Relaxed structures: Si0.375Ge0.5Sn0.125/Si0.375Ge0.625 on Ge(001)

Each layer is strained to the substrate's lattice, and an alloy is one quasirandom cell.

A superlattice of the two layers (Ge54Si36Sn6), relaxed in r2SCAN:
96
Lattice="7.9903 0 0 0 7.9903 0 0 0 33.5571" pbc="T T T"
Ge 0.016 3.994 0.613
Ge 3.973 3.988 0.701
Ge 0.019 7.98 0.73
Ge 3.969 0.005 0.761
Ge 6.038 3.923 2.016
Si 6.009 0.067 2.056
Ge 1.941 3.972 2.114
Si 1.973 0.012 2.163
Si 1.86 1.981 3.477
Ge 6.138 1.98 3.47
Ge 1.973 5.997 3.545
Sn 6 5.997 3.54
Sn 3.973 2.083 4.882
Si 0.037 1.985 4.986
Ge 3.904 5.889 5.027
Ge 0.077 6.007 5.072
Si 0.025 3.977 6.348
Si 0.028 0.021 6.411
Si 3.977 4.039 6.488
Sn 3.988 7.941 6.559
Ge 1.955 4.031 7.805
Ge 6.041 3.994 7.773
Si 6.167 0.017 7.88
Si 1.838 7.964 7.907
Ge 1.856 1.994 9.171
Si 6.143 1.998 9.166
Si 1.949 6.009 9.237
Ge 6.042 6.01 9.238
Sn 4.008 1.981 10.58
Si 7.983 2.016 10.63
Ge 3.961 6.02 10.627
Ge 0.033 5.978 10.662
Ge 0.017 0.031 12.028
Ge 0.019 3.967 12.028
Ge 3.967 4.06 12.099
Ge 3.971 7.938 12.166
Si 6.032 0.061 13.404
Ge 6.018 3.942 13.418
Si 1.949 0.012 13.506
Ge 1.962 3.99 13.528
Si 1.884 1.962 14.846
Ge 6.104 1.967 14.831
Ge 1.964 6.035 14.935
Sn 6.018 6.025 14.928
Si 0.028 1.982 16.308
Sn 3.971 1.977 16.313
Ge 3.911 6.014 16.421
Ge 0.08 6.006 16.463
Si -0.001 0.047 17.748
Si 0.024 3.947 17.7
Si 3.971 4.064 17.782
Si 3.997 7.923 17.841
Si 6.01 0.013 19.099
Ge 1.98 4.011 19.123
Ge 6.009 3.979 19.074
Ge 1.979 7.975 19.155
Si 5.991 1.975 20.439
Ge 1.998 2.008 20.523
Si 1.992 5.982 20.52
Ge 6.004 6.014 20.485
Si 3.977 5.987 21.831
Ge 4.042 2.001 21.853
Ge 7.943 2 21.863
Ge 0.024 5.987 21.901
Ge 4.028 4.024 23.245
Ge 3.995 7.96 23.223
Ge 0 0.009 23.285
Ge 7.959 3.983 23.305
Ge 2.016 0.029 24.676
Ge 2.015 3.964 24.674
Si 5.977 4.002 24.655
Ge 5.975 7.979 24.658
Ge 5.957 2.026 26.034
Ge 5.963 5.959 26.039
Si 2.032 1.996 26.065
Ge 2.023 5.993 26.068
Ge 0.022 2 27.425
Si 3.974 2.001 27.417
Si 4.009 5.986 27.433
Ge 7.972 5.987 27.444
Si 4.026 0 28.724
Si 3.994 3.992 28.733
Si 0 3.998 28.794
Si 7.959 7.985 28.791
Si 5.969 0.023 30.102
Ge 2.016 4.033 30.118
Ge 5.972 3.965 30.127
Ge 2.02 7.948 30.08
Ge 2.007 1.979 31.449
Si 5.978 1.955 31.477
Si 2.045 6.007 31.512
Ge 5.941 6.029 31.496
Ge 7.982 1.962 32.821
Ge 0.027 6.019 32.822
Ge 3.996 1.978 32.855
Si 3.966 6.008 32.914
